Relaxed surfaces of TiTa3Nb2 (Cmmm)

Miller indices refer to the conventional cell with roughly a = 4.6 Å, b = 13.9 Å, c = 3.3 Å. A slab's termination, or an adsorbate's site, needn't be the most stable one. Unless it was free, the lattice is the bulk crystal's, which may come from another functional.

A (110) slab (16 Nb, 24 Ta and 8 Ti atoms), relaxed in PBEsol:
48
Lattice="3.2733 0 0 0 14.5706 0 0 0 32.4002" pbc="T T F"
Ti 0 14.564 7.71
Nb 1.637 12.444 8.294
Nb 1.637 5.204 8.413
Ta 0 3.011 8.965
Ta 0 10.305 8.968
Ta 1.637 0.785 9.647
Ta 1.637 8.114 9.558
Ta 0 5.88 10.383
Ta 0 13.165 10.395
Nb 1.637 3.685 11.105
Nb 1.637 10.934 11.104
Ti 0 8.772 11.723
Ti 0 1.515 11.826
Nb 1.637 6.622 12.548
Nb 1.637 13.89 12.585
Ta 0 4.39 13.311
Ta 0 11.653 13.283
Ta 1.637 2.207 14.02
Ta 1.637 9.476 13.98
Ta 0 0.022 14.743
Ta 0 7.309 14.737
Nb 1.637 5.101 15.482
Nb 1.637 12.378 15.479
Ti 0 2.927 16.225
Ti 0 10.198 16.176
Nb 1.637 0.747 16.921
Nb 1.637 8.024 16.918
Ta 0 5.816 17.663
Ta 0 13.104 17.657
Ta 1.637 3.649 18.42
Ta 1.637 10.918 18.381
Ta 0 1.473 19.118
Ta 0 8.735 19.089
Nb 1.637 13.806 19.815
Nb 1.637 6.503 19.852
Ti 0 11.61 20.575
Ti 0 4.354 20.677
Nb 1.637 2.191 21.296
Nb 1.637 9.44 21.295
Ta 0 7.245 22.017
Ta 0 14.531 22.005
Ta 1.637 5.011 22.842
Ta 1.637 12.34 22.753
Ta 0 2.821 23.432
Ta 0 10.115 23.436
Nb 1.637 7.922 23.987
Nb 1.637 0.681 24.106
Ti 0 13.132 24.69

A (131) slab (10 Nb, 15 Ta and 5 Ti atoms), relaxed in PBEsol:
30
Lattice="5.6557 0 0 0.0139 7.9869 0 0 0 24.1482" pbc="T T F"
Nb 0.946 2.584 7.528
Nb 2.86 7.979 7.534
Ta 3.775 2.595 7.56
Ti 1.818 5.263 7.551
Ta 4.633 5.272 7.604
Ta 0.016 7.971 7.574
Ti 5.654 3.941 9.713
Ta 2.82 3.959 9.739
Nb 0.927 6.604 9.739
Ta 1.871 1.304 9.783
Nb 4.706 1.312 9.794
Ta 3.756 6.625 9.771
Ta 0.919 2.634 12.074
Ti 3.747 2.634 12.074
Ta 1.863 5.299 12.061
Nb 4.7 5.277 12.057
Nb 2.808 7.978 12.091
Ta 5.645 7.956 12.087
Ti 1.841 1.327 14.435
Ta 4.675 1.309 14.409
Nb 2.788 3.955 14.354
Ta 5.624 3.964 14.365
Ta 3.753 6.63 14.377
Nb 0.926 6.651 14.409
Ta 2.875 7.982 16.545
Ti 0.021 0.005 16.598
Nb 0.893 2.684 16.62
Ta 3.719 2.672 16.588
Ta 1.837 5.283 16.574
Nb 4.649 5.275 16.615

A (010) slab (4 Nb, 6 Ta and 2 Ti atoms), relaxed in PBEsol with the first 4 atoms held:
12
Lattice="3.2733 0 0 0 4.6122 0 0 0 26.4272" pbc="T T F"
Ta 0 0 12.063
Nb 1.637 2.306 12.066
Ta 1.637 0 14.361
Ti 0 2.306 14.361
Ti 0 0 7.56
Ta 1.637 2.306 7.57
Nb 1.637 0 9.73
Ta 0 2.306 9.748
Nb 1.637 2.306 16.64
Ta 0 0 16.661
Ta 0 2.306 18.843
Nb 1.637 0 18.897

A (100) slab (10 Nb, 15 Ta and 5 Ti atoms), relaxed in PBEsol:
30
Lattice="3.2733 0 0 0 13.8214 0 0 0 24.1244" pbc="T T F"
Ta 1.637 6.911 7.512
Ti 0 0 7.567
Nb 1.637 2.359 7.567
Ta 0 4.636 7.561
Ta 0 9.185 7.561
Nb 1.637 11.463 7.567
Ta 1.637 0 9.738
Ti 0 6.911 9.73
Ta 0 2.312 9.757
Nb 1.637 4.634 9.773
Nb 1.637 9.188 9.773
Ta 0 11.509 9.757
Ti 0 0 12.062
Nb 1.637 2.279 12.062
Ta 0 4.626 12.062
Ta 1.637 6.911 12.062
Ta 0 9.195 12.062
Nb 1.637 11.543 12.062
Ta 1.637 0 14.387
Ta 0 2.312 14.367
Nb 1.637 4.634 14.351
Ti 0 6.911 14.395
Nb 1.637 9.188 14.351
Ta 0 11.509 14.367
Ti 0 0 16.558
Nb 1.637 2.359 16.557
Ta 0 4.636 16.563
Ta 1.637 6.911 16.613
Ta 0 9.185 16.563
Nb 1.637 11.463 16.557

A (132) slab (28 Nb, 42 Ta and 14 Ti atoms), relaxed in PBEsol:
84
Lattice="9.7786 0 0 3.274 14.5894 0 0 0 25.1424" pbc="T T F"
Ti 6.562 5.761 7.732
Ta 3.254 5.791 7.784
Ta 9.801 5.766 7.773
Nb 1.653 3.664 8.235
Nb 8.158 3.661 8.247
Ta 4.901 3.637 8.326
Nb 4.91 10.995 8.407
Nb 8.165 11.023 8.41
Ta 11.438 10.941 8.492
Ti 9.755 8.795 8.914
Ti 3.237 1.454 8.977
Ta 6.564 1.505 8.952
Ta 9.79 1.526 8.966
Ta 3.317 8.812 8.959
Ta 6.568 8.841 8.954
Nb 4.937 6.568 9.65
Ta 4.853 13.847 9.614
Nb 8.19 13.932 9.603
Nb 11.458 13.902 9.558
Ta 8.153 6.549 9.723
Nb 1.641 6.581 9.69
Ta 9.795 4.347 10.412
Ta 3.265 4.352 10.41
Ti 6.54 4.35 10.353
Ti 3.295 11.62 10.398
Ta 6.529 11.674 10.405
Ta 9.782 11.679 10.398
Nb 1.648 2.119 11.094
Ta 4.904 2.136 11.062
Nb 8.141 2.16 11.104
Nb 4.903 9.509 11.122
Nb 8.171 9.484 11.086
Ta 11.418 9.49 11.072
Ti 6.538 14.555 11.73
Ta 3.276 14.55 11.765
Ta 9.806 14.568 11.78
Ta 3.273 7.306 11.875
Ta 6.527 7.305 11.876
Ti 9.808 7.307 11.863
Nb 1.618 5.087 12.592
Nb 4.919 5.071 12.55
Ta 8.158 5.079 12.571
Nb 11.448 12.349 12.567
Ta 4.906 12.374 12.571
Nb 8.141 12.398 12.575
Ta 3.264 2.852 13.268
Ti 6.508 2.851 13.279
Ta 9.788 2.853 13.267
Ti 3.273 10.192 13.412
Ta 6.535 10.197 13.377
Ta 9.784 10.179 13.362
Nb 1.634 0.65 14.02
Nb 4.889 8.039 14.048
Nb 8.175 7.998 14.038
Ta 4.897 0.668 14.071
Nb 8.145 0.674 14.056
Ta 11.412 8.022 14.08
Ta 3.272 5.806 14.732
Ta 6.521 5.811 14.73
Ta 3.282 13.074 14.738
Ti 6.516 13.128 14.744
Ta 9.807 13.069 14.745
Ti 9.776 5.808 14.789
Ta 8.163 3.609 15.419
Nb 1.6 3.59 15.493
Nb 4.897 3.577 15.452
Nb 11.399 10.815 15.54
Ta 4.959 10.901 15.528
Nb 8.131 10.846 15.585
Ta 3.22 1.347 16.183
Ta 9.748 1.317 16.189
Ti 6.56 1.364 16.228
Ta 6.526 8.632 16.177
Ti 3.3 8.704 16.165
Ta 9.752 8.653 16.191
Nb 11.425 13.725 16.732
Nb 4.901 13.753 16.736
Ta 8.152 13.807 16.65
Ta 1.636 6.521 16.817
Nb 4.884 6.495 16.907
Nb 8.158 6.498 16.896
Ta 3.283 4.367 17.359
Ta 6.515 4.392 17.369
Ti 9.754 4.397 17.411

A (261) slab (28 Nb, 42 Ta and 14 Ti atoms), relaxed in PBEsol:
84
Lattice="9.7786 0 0 -3.2523 14.6265 0 0 0 25.1204" pbc="T T F"
Ti 0.04 11.724 7.696
Ta 3.256 11.703 7.797
Ta 6.485 11.689 7.775
Nb 4.866 9.557 8.247
Ta -1.596 9.64 8.286
Nb 1.596 9.559 8.254
Nb 8.084 2.271 8.382
Ta 4.929 2.358 8.449
Nb 1.602 2.253 8.45
Ta 6.495 0.109 8.945
Ta 9.741 0.107 8.936
Ti 3.279 0.167 8.947
Ti 6.525 7.441 8.937
Ta -0.007 7.414 8.967
Ta 3.218 7.409 8.981
Nb 1.61 5.21 9.561
Ta 4.882 5.214 9.596
Nb 8.128 5.24 9.583
Ta -1.625 12.506 9.664
Nb 1.603 12.499 9.675
Nb 4.894 12.489 9.697
Ti 6.502 10.271 10.34
Ta -0.02 2.981 10.371
Ti 3.232 2.973 10.368
Ta 6.526 2.977 10.419
Ta -0.004 10.287 10.402
Ta 3.253 10.265 10.406
Ta 1.617 0.815 11.06
Nb 4.858 0.814 11.089
Nb 8.145 0.795 11.119
Nb 1.627 8.046 11.115
Nb -1.651 8.076 11.065
Ta 4.884 8.059 11.067
Ti 3.243 5.868 11.713
Ta 6.501 5.89 11.748
Ta 0.009 5.884 11.774
Ta -0.014 13.245 11.848
Ta 3.257 13.229 11.872
Ti 6.51 13.249 11.858
Nb 4.853 3.694 12.546
Nb -1.663 11.019 12.523
Ta 1.621 3.694 12.56
Nb 8.167 3.694 12.574
Nb 1.652 10.995 12.597
Ta 4.884 11.007 12.56
Ta 6.511 8.785 13.248
Ta 3.233 1.504 13.347
Ta 0.003 8.769 13.272
Ti 3.257 8.765 13.262
Ti -0.002 1.519 13.407
Ta 6.519 1.498 13.372
Nb 4.875 6.592 14.002
Nb 8.162 6.573 14.032
Nb -1.638 13.968 14.005
Ta 1.624 6.572 14.06
Nb 1.64 13.938 14.055
Ta 4.884 13.954 14.053
Ta 3.261 4.406 14.75
Ta 6.494 4.41 14.701
Ta -0.007 11.727 14.718
Ta 6.514 11.749 14.714
Ti 0.009 4.414 14.753
Ti 3.266 11.743 14.781
Nb -1.613 9.515 15.445
Nb 4.874 9.525 15.423
Nb 4.892 2.148 15.537
Ta 8.138 2.173 15.525
Ta 1.614 9.508 15.456
Nb 1.631 2.178 15.559
Ta -3.229 14.604 16.14
Ti -0.038 7.221 16.174
Ta 3.28 7.28 16.185
Ta 6.525 7.278 16.175
Ta -0.004 14.6 16.153
Ti 3.243 14.573 16.184
Ta 8.091 5.029 16.672
Nb 1.639 5.134 16.67
Nb 4.936 5.116 16.739
Ta 1.585 12.374 16.835
Nb -1.606 12.454 16.866
Nb 4.902 12.457 16.874
Ta 3.283 10.325 17.345
Ta 6.512 10.311 17.324
Ti -0.051 10.29 17.424

A (121) slab (36 Nb, 54 Ta and 18 Ti atoms), relaxed in PBEsol:
108
Lattice="5.6557 0 0 1.9223 29.6333 0 0 0 26.1054" pbc="T T F"
Ti 5.553 28.506 7.641
Ta 2.718 28.526 7.793
Ta 1.851 25.996 8.033
Nb 4.698 26.035 7.986
Ta 3.802 11.088 8.1
Nb 1.018 11.174 8.071
Nb 2.832 8.611 8.388
Ta 5.656 8.625 8.438
Nb 6.656 23.444 8.381
Ta 3.808 23.463 8.432
Ti 1.865 5.955 8.804
Ta 2.768 20.787 8.827
Ti 5.605 20.765 8.786
Ta 4.678 5.973 8.857
Nb 0.991 3.331 9.126
Ta 3.817 3.359 9.176
Ta 1.935 18.129 9.181
Nb 4.765 18.115 9.15
Nb 2.759 0.717 9.47
Nb 1.043 15.543 9.472
Ta 3.845 15.573 9.541
Ta 5.604 0.729 9.566
Ta 2.749 12.923 9.874
Ti 5.616 12.871 9.922
Ti 3.796 27.709 10.006
Ta 6.609 27.735 9.988
Ta 1.879 10.273 10.425
Nb 4.708 10.274 10.432
Nb 2.839 25.097 10.443
Ta 5.657 25.094 10.414
Nb 0.918 7.595 10.777
Ta 3.745 7.622 10.806
Ta 1.893 22.447 10.783
Nb 4.718 22.422 10.759
Ti 5.661 4.941 11.134
Ti 3.795 19.779 11.106
Ta 6.618 19.801 11.136
Ta 2.822 4.967 11.168
Ta 1.887 2.353 11.587
Nb 4.716 2.369 11.593
Nb 2.859 17.188 11.573
Ta 5.685 17.163 11.558
Nb 4.742 14.529 11.944
Ta 1.917 14.556 11.962
Nb 2.863 29.366 12.069
Ta 5.676 29.397 12.075
Ti 3.762 11.979 12.426
Ta 0.934 11.96 12.462
Ti 1.879 26.776 12.481
Ta 4.702 26.766 12.479
Nb 2.798 9.343 12.865
Ta 5.631 9.324 12.862
Ta 3.779 24.123 12.872
Nb 6.598 24.141 12.882
Ta 1.877 6.649 13.244
Nb 4.71 6.63 13.241
Nb 2.833 21.465 13.224
Ta 5.652 21.483 13.234
Ta 0.919 4.013 13.643
Ti 1.896 18.83 13.625
Ta 4.729 18.84 13.627
Ti 3.746 3.994 13.68
Ta 3.755 16.209 14.031
Nb 6.568 16.24 14.037
Ta 5.592 1.417 14.143
Nb 2.767 1.443 14.161
Nb 2.793 13.604 14.513
Ta 5.621 13.62 14.519
Ta 3.746 28.443 14.547
Nb 6.572 28.418 14.532
Ta 4.687 11.006 14.937
Ti 1.848 11.032 14.972
Ta 2.813 25.805 14.969
Ti 5.636 25.827 15
Nb 0.935 8.378 15.328
Ta 3.764 8.351 15.3
Ta 1.882 23.159 15.323
Nb 4.712 23.185 15.346
Nb 2.8 5.699 15.673
Ta 5.63 5.7 15.68
Ta 3.774 20.512 15.692
Nb 6.592 20.509 15.663
Ta 2.822 17.871 16.117
Ti 5.635 17.897 16.1
Ti 1.892 3.102 16.183
Ta 4.76 3.05 16.232
Ta 1.905 15.244 16.539
Nb 0.81 0.429 16.634
Ta 3.664 0.4 16.565
Nb 4.749 15.256 16.635
Ta 3.692 12.614 16.929
Ta 1.84 27.477 16.924
Nb 0.862 12.642 16.979
Nb 4.666 27.491 16.955
Ta 2.831 10 17.248
Ti 5.644 10.018 17.301
Ti 3.826 24.841 17.319
Ta 6.663 24.819 17.279
Ta 1.852 7.348 17.667
Nb 4.676 7.362 17.718
Ta 5.623 22.143 17.674
Nb 2.775 22.162 17.724
Nb 0.835 4.799 18.034
Ta 3.706 4.885 18.005
Ta 1.924 19.61 18.072
Nb 4.732 19.571 18.12
Ta 6.713 17.08 18.313
Ti 3.878 17.1 18.465

A (121) slab (18 Nb, 27 Ta and 9 Ti atoms), relaxed in PBEsol:
54
Lattice="5.6557 0 0 -1.8667 14.8166 0 0 0 25.6971" pbc="T T F"
Ta -0.014 8.473 7.723
Nb 2.859 8.523 7.664
Ti 1.748 5.99 8.02
Ta 4.551 5.956 8.058
Nb 0.948 3.3 8.391
Ta 3.782 3.298 8.416
Nb 2.864 0.731 8.731
Ta 0.03 0.733 8.775
Ti 0.045 12.973 9.117
Ta 2.852 12.937 9.172
Nb -0.969 10.273 9.475
Ta 1.883 10.254 9.52
Nb 0.901 7.621 10.022
Ta 3.727 7.64 10.032
Ti -0.034 4.96 10.35
Ta 2.788 4.982 10.365
Ta 1.872 2.36 10.797
Nb 4.708 2.372 10.805
Nb -0.913 14.523 11.142
Ta 1.912 14.538 11.165
Ta 0.999 11.915 11.513
Ti 3.83 11.921 11.509
Ta -0.017 9.349 12.081
Nb 2.814 9.364 12.073
Nb 4.674 6.675 12.45
Ta 1.838 6.7 12.455
Ta 0.919 4.042 12.849
Ti 3.747 4.042 12.849
Ta 0.001 1.384 13.242
Nb 2.821 1.408 13.247
Nb 2.814 13.536 13.624
Ta -0.01 13.551 13.616
Ta -1.027 10.985 14.184
Ti 1.798 10.979 14.188
Ta 3.715 8.363 14.532
Nb 0.885 8.378 14.555
Ta -0.033 5.723 14.901
Nb 2.787 5.712 14.892
Ti 1.873 3.124 15.347
Ta 4.706 3.101 15.332
Ta 3.768 0.443 15.665
Nb 0.938 0.463 15.675
Nb 0.941 12.627 16.222
Ta 3.745 12.646 16.177
Ta 2.776 9.963 16.525
Ti -0.073 9.928 16.58
Ta 1.809 7.35 16.922
Nb 4.631 7.353 16.966
Nb 0.891 4.783 17.306
Ta 3.712 4.786 17.281
Ta 2.944 2.127 17.639
Ti 0.091 2.094 17.677
Ta -0.014 14.427 17.974
Nb 2.769 14.378 18.033

A (310) slab (28 Nb, 42 Ta and 14 Ti atoms), relaxed in PBEsol:
84
Lattice="3.2733 0 0 0 41.7198 0 0 0 25.5959" pbc="T T F"
Ti 0 41.599 7.7
Nb 1.637 18.448 7.944
Nb 1.637 39.393 7.854
Ta 0 16.226 8.089
Ta 0 37.135 8.121
Ta 1.637 13.956 8.301
Ta 1.637 34.871 8.278
Ta 0 11.707 8.593
Ta 0 32.617 8.569
Nb 1.637 9.463 8.84
Nb 1.637 30.355 8.817
Ti 0 7.161 9.115
Ti 0 28.011 9.076
Nb 1.637 4.86 9.313
Nb 1.637 25.691 9.316
Ta 0 2.611 9.532
Ta 0 23.449 9.518
Ta 1.637 21.176 9.678
Ta 1.637 0.299 9.752
Ta 0 18.834 9.998
Ta 0 39.715 10.046
Nb 1.637 16.504 10.279
Nb 1.637 37.384 10.309
Ti 0 14.214 10.497
Ti 0 35.108 10.484
Nb 1.637 11.953 10.801
Nb 1.637 32.847 10.768
Ta 0 30.53 10.998
Ta 0 9.661 11.051
Ta 1.637 28.231 11.243
Ta 1.637 7.378 11.296
Ta 0 5.09 11.526
Ta 0 25.939 11.503
Nb 1.637 23.633 11.745
Nb 1.637 2.824 11.783
Ti 0 21.409 11.94
Ti 0 0.588 12.047
Nb 1.637 19.153 12.254
Nb 1.637 39.996 12.327
Ta 0 16.785 12.553
Ta 0 37.644 12.56
Ta 1.637 14.501 12.798
Ta 1.637 35.361 12.798
Ta 0 12.218 13.043
Ta 0 33.079 13.036
Nb 1.637 9.85 13.342
Nb 1.637 30.726 13.269
Ti 0 28.415 13.549
Ti 0 7.594 13.655
Nb 1.637 26.179 13.813
Nb 1.637 5.37 13.851
Ta 0 3.064 14.092
Ta 0 23.913 14.07
Ta 1.637 21.625 14.3
Ta 1.637 0.772 14.352
Ta 0 19.342 14.545
Ta 0 40.192 14.598
Nb 1.637 17.05 14.794
Nb 1.637 37.876 14.828
Ti 0 14.789 15.099
Ti 0 35.614 15.112
Nb 1.637 12.499 15.316
Nb 1.637 33.339 15.287
Ta 0 10.169 15.598
Ta 0 31.008 15.55
Ta 1.637 28.704 15.844
Ta 1.637 7.827 15.918
Ta 0 5.554 16.078
Ta 0 26.392 16.063
Nb 1.637 3.312 16.28
Nb 1.637 24.142 16.283
Ti 0 0.992 16.52
Ti 0 21.842 16.481
Nb 1.637 19.54 16.756
Nb 1.637 40.368 16.779
Ta 0 17.296 17.003
Ta 0 38.106 17.027
Ta 1.637 15.047 17.295
Ta 1.637 35.852 17.318
Ta 0 12.777 17.507
Ta 0 33.587 17.475
Nb 1.637 10.555 17.652
Nb 1.637 31.33 17.742
Ti 0 29.123 17.896

A (130) slab (10 Nb, 15 Ta and 5 Ti atoms), relaxed in PBEsol with the first 12 atoms held:
30
Lattice="3.2733 0 0 0 9.7786 0 0 0 29.5789" pbc="T T F"
Ta 1.637 1.642 12.344
Nb 1.637 8.168 12.337
Nb 1.637 4.895 12.35
Ta 0 0.019 13.969
Ti 0 3.274 13.973
Ta 0 6.529 13.978
Nb 1.637 1.653 15.597
Ta 1.637 4.906 15.603
Nb 1.637 8.158 15.61
Ta 0 0.014 17.237
Ta 0 3.282 17.229
Ti 0 6.537 17.233
Ta 0 0.002 7.638
Ta 0 3.286 7.646
Ti 0 6.528 7.55
Nb 1.637 1.633 9.044
Nb 1.637 4.928 9.039
Ta 1.637 8.137 9.037
Ti 0 0.019 10.634
Ta 0 3.26 10.672
Ta 0 6.533 10.682
Nb 1.637 1.642 18.894
Nb 1.637 4.933 18.908
Ta 1.637 8.154 18.935
Ti 0 0.03 20.507
Ta 0 3.272 20.513
Ta 0 6.541 20.559
Ta 1.637 1.65 21.983
Nb 1.637 4.851 22.012
Nb 1.637 8.229 21.953

A (111) slab (10 Nb, 15 Ta and 5 Ti atoms), relaxed in PBEsol with the first 10 atoms held:
30
Lattice="5.6557 0 0 -1.8806 7.0384 0 0 0 27.13" pbc="T T F"
Nb 0.919 0.987 11.816
Ta 3.747 0.99 11.817
Ta 0.919 5.52 12.692
Ti 3.747 5.52 12.692
Ta -0.028 3.011 13.567
Nb 2.8 3.014 13.567
Ta 1.853 0.484 14.438
Nb 4.681 0.481 14.437
Ta -0.975 5.014 15.313
Ti 1.853 5.014 15.313
Ti 1.757 6.354 7.634
Ta -1.075 6.437 7.779
Nb 0.893 4.04 8.341
Ta 3.708 4.01 8.4
Nb 2.788 1.488 9.145
Ta -0.035 1.54 9.221
Ti -0.01 6.008 10.108
Ta 2.808 6.037 10.08
Ta 1.859 3.502 10.919
Nb 4.686 3.503 10.948
Nb 0.894 2.546 16.21
Ta 3.723 2.525 16.204
Nb 0.892 7.025 17.002
Ta 3.718 7.037 17.016
Ti -0.019 4.545 17.927
Ta 2.847 4.504 17.953
Ta 1.796 1.936 18.727
Nb 4.62 1.975 18.795
Ta 1.802 6.591 19.43
Nb -1.084 6.559 19.494

A (171) slab (14 Nb, 21 Ta and 7 Ti atoms), relaxed in PBEsol:
42
Lattice="5.6557 0 0 -1.8529 11.621 0 0 0 25.4979" pbc="T T F"
Ta -0.017 5.506 7.726
Nb 2.794 5.495 7.656
Ti 5.41 0.918 8.132
Ta 2.515 0.725 8.248
Nb 0.939 7.878 8.504
Ta 3.764 7.834 8.566
Nb 0.932 3.292 9.048
Ta 3.743 3.307 9.074
Ta -0.95 10.344 9.485
Ti 1.853 10.332 9.57
Ta 1.876 5.764 10.154
Nb 4.703 5.766 10.177
Nb 4.599 1.183 10.619
Ta 1.774 1.175 10.69
Ta 2.816 8.235 11.121
Ti -0.007 8.253 11.084
Ta -0.06 3.626 11.736
Nb 2.77 3.633 11.761
Nb 0.948 10.644 12.214
Ta 3.765 10.652 12.19
Ta 0.933 6.073 12.749
Ti 3.761 6.073 12.749
Nb 0.919 1.502 13.284
Ta 3.757 1.494 13.308
Nb -0.903 8.513 13.737
Ta 1.926 8.52 13.762
Ti 1.873 3.893 14.414
Ta 4.706 3.911 14.376
Ta 0.092 10.972 14.808
Nb 2.924 10.963 14.879
Ta -0.009 6.382 15.344
Nb 2.82 6.38 15.321
Ti 0.014 1.815 15.928
Ta 2.817 1.803 16.013
Ta 3.779 8.839 16.423
Nb 0.934 8.855 16.45
Ta 3.759 4.312 16.932
Nb 0.928 4.268 16.994
Ta -0.649 11.421 17.25
Ti 2.113 11.228 17.366
Ta 1.884 6.641 17.771
Nb -0.927 6.651 17.841

A (310) slab (14 Nb, 21 Ta and 7 Ti atoms), relaxed in PBEsol with the first 16 atoms held:
42
Lattice="3.2733 0 0 0 20.8599 0 0 0 25.3423" pbc="T T F"
Nb 1.637 11.966 10.76
Ta 0 9.661 11.016
Ta 1.637 7.378 11.27
Ta 0 5.095 11.524
Nb 1.637 2.79 11.78
Ti 0 0.51 12.034
Nb 1.637 19.09 12.288
Ta 0 16.785 12.544
Ta 1.637 14.501 12.798
Ta 0 12.218 13.052
Nb 1.637 9.913 13.308
Ti 0 7.633 13.562
Nb 1.637 5.353 13.816
Ta 0 3.048 14.072
Ta 1.637 0.765 14.326
Ta 0 19.341 14.58
Ti 0 20.713 7.677
Nb 1.637 18.502 7.825
Ta 0 16.24 8.096
Ta 1.637 13.982 8.27
Ta 0 11.718 8.562
Nb 1.637 9.474 8.813
Ti 0 7.148 9.102
Nb 1.637 4.839 9.319
Ta 0 2.588 9.536
Ta 1.637 0.272 9.73
Ta 0 18.823 10.009
Nb 1.637 16.492 10.286
Ti 0 14.221 10.478
Nb 1.637 17.03 14.818
Ti 0 14.776 15.113
Nb 1.637 12.497 15.328
Ta 0 10.172 15.582
Ta 1.637 7.83 15.849
Ta 0 5.566 16.035
Nb 1.637 3.322 16.251
Ti 0 0.989 16.5
Nb 1.637 19.531 16.773
Ta 0 17.277 17.02
Ta 1.637 15.031 17.308
Ta 0 12.755 17.523
Nb 1.637 10.533 17.645

A (151) slab (12 Nb, 18 Ta and 6 Ti atoms), relaxed in PBEsol with the first 16 atoms held:
36
Lattice="5.6557 0 0 1.9084 9.6069 0 0 0 25.7877" pbc="T T F"
Nb 0.933 1.467 10.657
Ta 3.761 1.464 10.655
Ti 1.881 4.044 11.29
Ta 4.708 4.044 11.29
Nb 2.828 6.621 11.924
Ta 5.656 6.624 11.926
Ta 3.775 9.217 12.575
Nb 6.603 9.219 12.577
Ta 2.814 2.19 13.211
Ti 5.642 2.19 13.211
Ta 3.761 4.769 13.846
Nb 6.589 4.767 13.844
Ta 1.881 7.363 14.495
Nb 4.708 7.365 14.497
Ta 0.919 0.335 15.131
Ti 3.747 0.335 15.131
Ti 5.593 7.854 7.62
Ta 2.71 7.662 7.751
Ta 1.897 0.661 8.218
Nb 4.713 0.688 8.182
Ta 5.612 3.231 8.8
Nb 2.762 3.27 8.75
Ta 6.675 5.86 9.284
Ti 3.816 5.863 9.401
Nb 4.697 8.448 10.027
Ta 1.865 8.469 10.078
Ta 1.848 2.933 15.725
Nb 4.678 2.924 15.696
Ta 5.61 5.518 16.412
Nb 2.75 5.544 16.46
Ta 6.736 8.187 16.945
Ti 3.907 8.202 16.995
Nb 2.772 1.119 17.611
Ta 5.609 1.147 17.584
Ta 3.741 3.576 18.08
Nb 0.916 3.613 18.166

A (191) slab (16 Nb, 24 Ta and 8 Ti atoms), relaxed in PBEsol:
48
Lattice="5.6557 0 0 0.0416 13.8583 0 0 0 24.2342" pbc="T T F"
Ti 5.439 0.047 7.589
Nb 2.693 4.582 7.59
Ta 5.55 9.15 7.647
Nb 2.671 9.342 7.605
Ta 5.51 4.57 7.73
Ta 2.608 13.654 7.692
Ta 0.994 11.51 8.704
Nb 0.948 2.234 8.771
Ta 3.752 2.244 8.779
Nb 0.985 6.912 8.77
Ta 3.763 6.915 8.774
Ti 3.804 11.479 8.831
Ta 1.843 4.584 10.106
Ti 1.82 9.19 10.101
Ta 4.652 9.182 10.129
Nb 4.665 13.814 10.093
Nb 4.661 4.586 10.152
Ta 1.842 13.81 10.163
Ta 5.645 11.501 11.433
Nb 2.797 2.28 11.487
Ta 5.621 2.273 11.476
Ta 2.772 6.889 11.461
Ti 5.614 6.896 11.51
Nb 2.828 11.493 11.467
Ti 3.803 4.575 12.724
Nb 0.964 9.191 12.747
Ta 0.989 4.582 12.773
Ta 3.796 9.198 12.758
Nb 0.975 13.836 12.767
Ta 3.814 13.828 12.801
Ti 1.941 2.28 14.133
Ta 4.765 2.289 14.106
Ta 1.918 6.886 14.129
Nb 4.756 6.884 14.082
Ta 1.961 11.519 14.071
Nb 4.794 11.515 14.141
Ti 5.654 13.85 15.403
Nb 2.777 4.558 15.464
Ta 5.654 4.555 15.46
Nb 2.813 9.236 15.463
Ta 5.665 9.226 15.455
Ta 2.809 13.819 15.53
Ta 3.907 6.901 16.505
Ta 1.195 11.675 16.543
Nb 1.091 2.128 16.629
Ta 3.867 2.321 16.587
Nb 1.068 6.889 16.645
Ti 3.978 11.424 16.645

A (111) slab (10 Nb, 15 Ta and 5 Ti atoms), relaxed in PBEsol:
30
Lattice="5.6557 0 0 -1.8806 7.0384 0 0 0 27.1347" pbc="T T F"
Nb 4.774 1.997 7.634
Ta 1.892 1.97 7.708
Ta -1.038 6.595 8.408
Ti 1.819 6.655 8.365
Nb 0.936 4.033 9.156
Ta 3.786 4.011 9.204
Ta -0.013 1.515 10.127
Nb 2.815 1.496 10.126
Ti -0.003 5.996 10.883
Ta 2.826 5.994 10.881
Ta 1.875 3.528 11.838
Nb 4.703 3.544 11.854
Nb 0.931 0.97 12.692
Ta 3.757 0.977 12.68
Ta 0.919 5.52 13.567
Ti 3.747 5.52 13.567
Nb 2.788 3.031 14.443
Ta -0.037 3.024 14.454
Ta 1.844 0.473 15.297
Nb 4.672 0.457 15.281
Ta -0.987 5.045 16.254
Ti 1.842 5.043 16.251
Nb 0.904 2.505 17.009
Ta 3.733 2.487 17.008
Ta 3.708 7.028 17.93
Nb 0.903 7.006 17.979
Ta 2.877 4.444 18.726
Ti 0.02 4.384 18.77
Ta 1.828 2.031 19.426
Nb 4.601 2.004 19.501

A (331) slab (16 Nb, 24 Ta and 8 Ti atoms), relaxed in PBEsol:
48
Lattice="7.2853 0 0 1.46 10.7506 0 0 0 24.2303" pbc="T T F"
Ta 6.467 0.829 7.592
Nb 2.039 4.223 7.584
Ti 7.198 5.997 7.587
Ta 4.272 2.515 7.682
Nb 4.937 7.936 7.658
Ta 2.695 9.637 7.676
Nb 3.649 0.001 8.727
Ta 1.478 1.795 8.808
Ta 6.603 3.566 8.75
Ta 4.356 5.403 8.76
Nb 2.164 7.157 8.773
Ti 7.278 9.016 8.79
Ti 5.76 1.257 10.11
Nb 3.612 3.036 10.148
Ta 1.427 4.828 10.106
Ta 6.503 6.628 10.052
Ta 4.31 8.415 10.116
Nb 2.118 10.211 10.146
Ta 2.907 0.635 11.474
Nb 0.675 2.44 11.49
Ti 5.804 4.234 11.479
Nb 3.644 6.004 11.468
Ta 1.405 7.789 11.461
Ta 6.517 9.597 11.465
Nb 3.69 8.95 12.741
Ta 7.284 0.004 12.757
Ta 5.134 1.792 12.765
Ta 2.961 3.6 12.77
Nb 8.007 5.385 12.762
Ti 5.847 7.155 12.751
Nb 2.248 1.178 14.084
Ta 7.341 2.974 14.115
Ta 2.938 6.561 14.124
Nb 8.038 8.353 14.082
Ti 5.891 10.132 14.121
Ta 5.148 4.761 14.178
Ti 4.373 2.373 15.44
Ta 2.887 9.595 15.422
Nb 6.542 0.637 15.503
Nb 2.202 4.232 15.457
Ta 7.295 5.986 15.47
Ta 5.047 7.824 15.48
Ta 7.379 8.875 16.548
Ta 1.67 1.752 16.554
Nb 6.713 3.453 16.572
Ti 4.453 5.392 16.644
Nb 2.326 7.167 16.647
Ta 5.184 10.56 16.638
